Relaxed surfaces of PbCZr3 (Pm-3m)

Miller indices refer to the conventional cell with roughly a = 4.6 Å. A slab's termination, or an adsorbate's site, needn't be the most stable one. Unless it was free, the lattice is the bulk crystal's, which may come from another functional.

A (100) slab (3 C, 3 Pb and 9 Zr atoms), relaxed in r2SCAN with the first 5 atoms held:
15
Lattice="4.5877 0 0 0 4.5877 0 0 0 26.4693" pbc="T T F"
Pb 0 0 12.088
Zr 2.294 2.294 12.088
Zr 2.294 0 14.382
Zr 0 2.294 14.382
C 2.294 2.294 14.382
Pb 0 0 7.496
Zr 2.294 2.294 7.621
C 2.294 2.294 9.73
Zr 2.294 0 9.913
Zr 0 2.294 9.913
Zr 2.294 2.294 16.638
Pb 0 0 16.661
Zr 2.294 0 18.779
Zr 0 2.294 18.779
C 2.294 2.294 19.085

A (110) slab (5 C, 5 Pb and 15 Zr atoms), relaxed in r2SCAN with the first 13 atoms held:
25
Lattice="4.5877 0 0 0 6.488 0 0 0 31.2201" pbc="T T F"
Pb 0 0 12.366
Zr 0 3.244 12.366
C 2.294 3.244 12.366
Zr 2.294 1.622 13.988
Zr 2.294 4.866 13.988
Zr 0 0 15.61
C 2.294 0 15.61
Pb 0 3.244 15.61
Zr 2.294 1.622 17.232
Zr 2.294 4.866 17.232
Pb 0 0 18.854
Zr 0 3.244 18.854
C 2.294 3.244 18.854
Zr 2.294 1.595 7.917
Pb 0 3.066 9.122
C 2.294 6.404 9.087
Zr 0 6.203 9.165
Zr 2.294 4.652 10.582
Zr 2.294 1.456 10.889
Zr 2.294 1.456 20.331
Zr 2.294 4.652 20.638
Pb 0 3.066 22.098
Zr 0 6.203 22.055
C 2.294 6.404 22.133
Zr 2.294 1.595 23.304

A (111) slab (12 C, 12 Pb and 36 Zr atoms), relaxed in r2SCAN with the first 22 atoms held:
60
Lattice="6.488 0 0 0 11.2376 0 0 0 30.8924" pbc="T T F"
C 0 3.746 12.797
C 3.244 9.365 12.797
Zr 0 1.873 14.122
Pb 3.244 1.873 14.122
Zr 1.622 4.682 14.122
Zr 4.866 4.682 14.122
Pb 0 7.492 14.122
Zr 3.244 7.492 14.122
Zr 1.622 10.301 14.122
Zr 4.866 10.301 14.122
C 0 0 15.446
C 3.244 5.619 15.446
Zr 1.622 0.936 16.771
Zr 4.866 0.936 16.771
Pb 0 3.746 16.771
Zr 3.244 3.746 16.771
Zr 1.622 6.555 16.771
Zr 4.866 6.555 16.771
Zr 0 9.365 16.771
Pb 3.244 9.365 16.771
C 3.244 1.873 18.095
C 0 7.492 18.095
C 0 10.659 8
Zr 0 8.605 8.194
Zr 3.244 3.002 8.362
Pb 3.244 8.703 8.42
Pb 0 3.213 8.458
Zr 1.658 0.216 8.984
Zr 4.83 0.216 8.984
Zr 1.548 5.88 9.126
Zr 4.94 5.88 9.126
C 3.244 1.732 10.034
C 0 7.385 10.058
Zr 1.626 8.634 11.23
Zr 4.862 8.634 11.23
Zr 1.63 3.026 11.254
Zr 4.858 3.026 11.254
Pb 0 0.114 11.584
Pb 3.244 5.722 11.627
Zr 3.244 0.166 11.684
Zr 0 5.755 11.72
Zr 0 5.453 19.209
Zr 3.244 11.101 19.172
Pb 3.244 5.505 19.308
Pb 0 11.134 19.265
Zr 1.614 2.593 19.639
Zr 4.874 2.593 19.639
Zr 1.618 8.222 19.662
Zr 4.87 8.222 19.662
C 3.244 9.472 20.834
C 0 3.887 20.859
Zr 1.696 10.976 21.766
Zr 4.792 10.976 21.766
Zr 1.586 5.402 21.909
Zr 4.902 5.402 21.909
Pb 3.244 2.405 22.434
Zr 0 2.617 22.531
Pb 0 8.154 22.472
Zr 3.244 8.251 22.699
C 3.244 6.197 22.892

A (310) slab (8 C, 8 Pb and 24 Zr atoms), relaxed in r2SCAN with the first 15 atoms held:
40
Lattice="4.5877 0 0 0 14.5077 0 0 0 25.8808" pbc="T T F"
Zr 2.294 2.176 11.127
Zr 2.294 9.43 11.127
Zr 0 0 11.852
C 2.294 0 11.852
Pb 0 7.254 11.852
Zr 2.294 5.078 12.578
Zr 2.294 12.332 12.578
Pb 0 2.902 13.303
Zr 0 10.155 13.303
C 2.294 10.155 13.303
Zr 2.294 0.725 14.028
Zr 2.294 7.979 14.028
Zr 0 5.803 14.754
C 2.294 5.803 14.754
Pb 0 13.057 14.754
Pb 0 5.712 7.597
C 2.294 12.932 7.573
Zr 0 13.207 7.685
Zr 2.294 3.653 8.332
Zr 2.294 10.92 8.386
Zr 0 8.584 8.77
Pb 0 1.526 8.883
C 2.294 8.737 8.891
Zr 2.294 6.548 9.574
Zr 2.294 13.943 9.636
C 2.294 4.356 10.354
Pb 0 11.598 10.386
Zr 0 4.385 10.513
Zr 2.294 3.58 15.36
Zr 2.294 10.878 15.435
Zr 0 1.355 16.119
C 2.294 1.425 16.267
Pb 0 8.573 16.352
Zr 2.294 13.655 16.832
Zr 2.294 6.239 16.903
Zr 0 11.532 17.413
Pb 0 4.296 17.63
C 2.294 11.579 17.758
Zr 2.294 2.389 18.098
Zr 2.294 9.53 18.171
